Relaxed structures: I4/m Ga2Te5(121) on C2/m Ga2O3(100)

1 cell of Ga2Te5(121) on 4 of Ga2O3(100), with [1-11] along [011]; the film is strained by +3.5% and −1.7% in the plane and −0.6% along its normal. The learned potential PET-MAD placed the film on the substrate, for up to three pairs of terminations. DFT then relaxed up to 6 Å on each side of the interface, with the rest of the substrate held and the rest of the film rigid, and the same atoms of each slab alone.

The interface (78 Ga, 96 O and 35 Te atoms), relaxed in r2SCAN+rVV10:
209
Lattice="3.0397 5.807 0 -9.119 5.807 0 0 0 57.6" pbc="T T F"
O -1.522 1.219 6.641
O -7.601 7.026 6.641
O -4.562 7.026 6.641
O -1.522 7.026 6.641
O -4.56 4.522 6.66
O -1.52 4.522 6.66
O 1.52 4.522 6.66
O -4.56 10.329 6.66
Ga -6.081 5.777 6.918
Ga -3.042 5.777 6.918
Ga -0.002 5.777 6.918
Ga -6.081 11.584 6.918
Ga -1.52 2.866 7.519
Ga -7.6 8.673 7.519
Ga -4.56 8.673 7.519
Ga -1.52 8.673 7.519
O -3.04 2.854 8.581
O -0.001 2.854 8.581
O -6.08 8.661 8.581
O -3.04 8.661 8.581
O -6.079 5.8 8.809
O -3.04 5.8 8.809
O 0 5.8 8.809
O -6.079 11.607 8.809
Ga -7.599 5.769 9.823
Ga -4.559 5.769 9.823
Ga -1.52 5.769 9.823
Ga 1.52 5.769 9.823
Ga -3.042 2.958 10.529
Ga -0.002 2.958 10.529
Ga -6.081 8.765 10.529
Ga -3.042 8.765 10.529
O -1.521 1.573 10.734
O -4.561 4.153 10.664
O -1.522 4.153 10.664
O 1.518 4.153 10.664
O -7.6 7.38 10.734
O -4.561 7.38 10.734
O -1.521 7.38 10.734
O -4.561 9.96 10.664
O 0 0.141 12.641
O -3.04 2.749 12.553
O 0 2.749 12.553
O -6.079 5.948 12.641
O -3.04 5.948 12.641
O 0 5.948 12.641
O -6.079 8.556 12.553
O -3.04 8.556 12.553
Ga -1.52 1.353 12.721
Ga -7.599 7.16 12.721
Ga -4.559 7.16 12.721
Ga -1.52 7.16 12.721
Ga -6.079 4.341 13.528
Ga -3.04 4.341 13.528
Ga 0 4.341 13.528
Ga -6.079 10.148 13.528
O -4.559 4.299 14.567
O -1.52 4.299 14.567
O 1.52 4.299 14.567
O -4.559 10.106 14.567
O -1.52 1.485 14.651
O -7.599 7.292 14.651
O -4.559 7.292 14.651
O -1.52 7.292 14.651
Ga 0 1.442 15.69
Ga -6.079 7.249 15.69
Ga -3.04 7.249 15.69
Ga 0 7.249 15.69
Ga -4.559 4.431 16.498
Ga -1.52 4.431 16.498
Ga 1.52 4.431 16.498
Ga -4.559 10.237 16.498
O -6.079 5.643 16.578
O -3.04 5.643 16.578
O 0 5.643 16.578
O -6.079 11.45 16.578
O -3.04 3.035 16.666
O 0 3.035 16.666
O -6.079 8.842 16.666
O -3.04 8.842 16.666
O -4.559 4.206 18.494
O -1.52 4.206 18.494
O 1.52 4.206 18.494
O -4.559 10.013 18.494
O -1.52 1.599 18.582
O -7.599 7.405 18.582
O -4.559 7.405 18.582
O -1.52 7.405 18.582
Ga -3.04 2.811 18.662
Ga 0 2.811 18.662
Ga -6.079 8.618 18.662
Ga -3.04 8.618 18.662
Ga -7.599 5.799 19.47
Ga -4.559 5.799 19.47
Ga -1.52 5.799 19.47
Ga 1.52 5.799 19.47
O -6.079 5.756 20.509
O -3.04 5.756 20.509
O 0 5.756 20.509
O -6.079 11.563 20.509
O -3.04 2.942 20.592
O 0 2.942 20.592
O -6.079 8.749 20.592
O -3.04 8.749 20.592
Ga -1.52 2.9 21.631
Ga -7.599 8.707 21.631
Ga -4.559 8.707 21.631
Ga -1.52 8.707 21.631
Ga 0 0.081 22.439
Ga -6.079 5.888 22.439
Ga -3.04 5.888 22.439
Ga 0 5.888 22.439
O -1.52 1.293 22.519
O -7.599 7.1 22.519
O -4.559 7.1 22.519
O -1.52 7.1 22.519
O -4.559 4.492 22.607
O -1.52 4.492 22.607
O 1.52 4.492 22.607
O -4.559 10.299 22.607
O -6.064 5.67 24.439
O -3.053 5.679 24.438
O -0.002 5.66 24.419
O -6.073 11.455 24.417
O -3.049 3.091 24.485
O 0.004 3.076 24.476
O -6.058 8.866 24.512
O -3.048 8.876 24.545
Ga -4.563 4.281 24.622
Ga -1.523 4.28 24.61
Ga 1.527 4.26 24.599
Ga -4.554 10.082 24.616
Ga 0.011 1.459 25.315
Ga -0.005 7.278 25.322
Ga -6.027 7.27 25.399
Ga -3.07 7.262 25.421
O -1.513 1.462 26.317
O -7.59 7.2 26.341
O -1.507 7.255 26.359
O -1.53 4.379 26.543
O 1.519 4.355 26.524
O -4.561 7.219 26.509
O -4.555 4.431 26.574
O -4.561 10.18 26.564
Ga -6.079 4.35 27.593
Ga -3.03 4.385 27.632
Ga 0.001 4.371 27.57
Ga -6.098 10.161 27.6
Ga -1.525 1.476 28.214
Ga -7.651 7.276 28.21
Ga -1.467 7.266 28.254
O -0.033 0.226 28.396
O 0.036 6.02 28.398
O -6.136 8.478 28.415
O -3.01 2.728 28.474
O 0.001 2.738 28.468
O -2.98 6.007 28.531
Ga -4.457 7.355 28.491
O -2.929 8.556 28.479
O -6.263 5.84 28.751
Ga -6.336 5.576 30.761
Te -4.807 7.649 31.209
Te -0.747 5.592 31.357
Te -0.331 2.276 31.57
Te -5.748 11.113 31.588
Te -4.731 3.712 31.778
Ga -3.189 5.811 32.224
Ga -0.164 6.15 33.814
Te -1.557 2.491 34.063
Te -6.616 6.494 34.448
Te -3.063 9.338 34.575
Te -2.627 6.342 34.777
Te 1.52 4.485 35.049
Ga 0.046 0.767 35.388
Ga -6.003 7.141 36.927
Te -4.484 9.287 37.241
Te -0.393 7.442 37.58
Te 0.111 4.457 37.722
Te 0.624 1.477 37.864
Te -4.409 5.438 38.212
Ga -2.886 7.587 38.515
Ga -2.835 2.246 40.085
Te -1.315 4.393 40.399
Te -6.343 8.355 40.737
Te -5.84 5.369 40.88
Te -2.287 8.197 41.022
Te 1.799 6.351 41.369
Ga 0.283 2.692 41.673
Ga -5.745 8.965 43.243
Te -7.266 5.305 43.556
Te -3.175 3.46 43.895
Te 0.369 6.282 44.038
Te 0.882 3.302 44.18
Te -4.151 7.263 44.527
Ga -2.628 9.411 44.831
Ga -2.577 4.071 46.401
Te -1.047 6.191 46.738
Te -5.654 7.244 47.141
Te -6.073 10.163 47.086
Te -5.038 4.212 47.316
Te -0.998 2.363 47.756
Ga 0.584 4.553 48.072
Ga -5.513 10.588 49.698
Te -6.975 6.947 49.837
Te -2.288 2.647 50.218
Ga -5.334 4.925 50.181
Te -2.825 5.41 50.39
Te 1.149 5.087 50.535
Te -3.924 8.917 50.934

The strained slab of I4/m Ga2Te5(121) alone (14 Ga and 35 Te atoms), relaxed in r2SCAN+rVV10:
49
Lattice="3.0397 5.807 0 -9.119 5.807 0 0 0 33.6" pbc="T T F"
Te -4.684 7.564 6.742
Te -0.624 5.625 7.139
Te -5.779 11.131 7.303
Te -0.241 2.281 7.483
Ga -6.3 5.735 7.468
Te -4.659 3.723 7.83
Ga -3.09 5.895 7.972
Ga -0.078 6.152 9.609
Te -1.515 2.514 9.941
Te -6.604 6.493 10.361
Te -2.956 9.263 10.515
Te -2.545 6.35 10.58
Te 1.548 4.498 10.943
Ga 0.051 0.786 11.291
Ga -5.959 7.13 12.837
Te -4.439 9.277 13.15
Te -0.348 7.432 13.489
Te 0.156 4.447 13.631
Te 0.669 1.467 13.774
Te -4.364 5.428 14.121
Ga -2.841 7.576 14.424
Ga -2.79 2.236 15.995
Te -1.27 4.382 16.308
Te -6.299 8.344 16.647
Te -5.795 5.359 16.789
Te -2.242 8.186 16.932
Te 1.844 6.34 17.279
Ga 0.328 2.682 17.582
Ga -5.701 8.955 19.152
Te -7.221 5.294 19.466
Te -3.13 3.45 19.805
Te 0.414 6.271 19.947
Te 0.927 3.291 20.089
Te -4.106 7.253 20.437
Ga -5.622 3.594 20.74
Ga -2.532 4.06 22.31
Te -1.002 6.18 22.647
Te -5.609 7.233 23.05
Te -6.028 10.152 22.995
Te -4.994 4.201 23.225
Te -0.953 2.353 23.665
Ga 0.629 4.543 23.981
Ga -5.468 10.578 25.608
Te -6.93 6.936 25.746
Te -2.243 2.636 26.127
Ga -5.29 4.915 26.09
Te -2.78 5.4 26.299
Te 1.194 5.076 26.445
Te -3.88 8.906 26.843
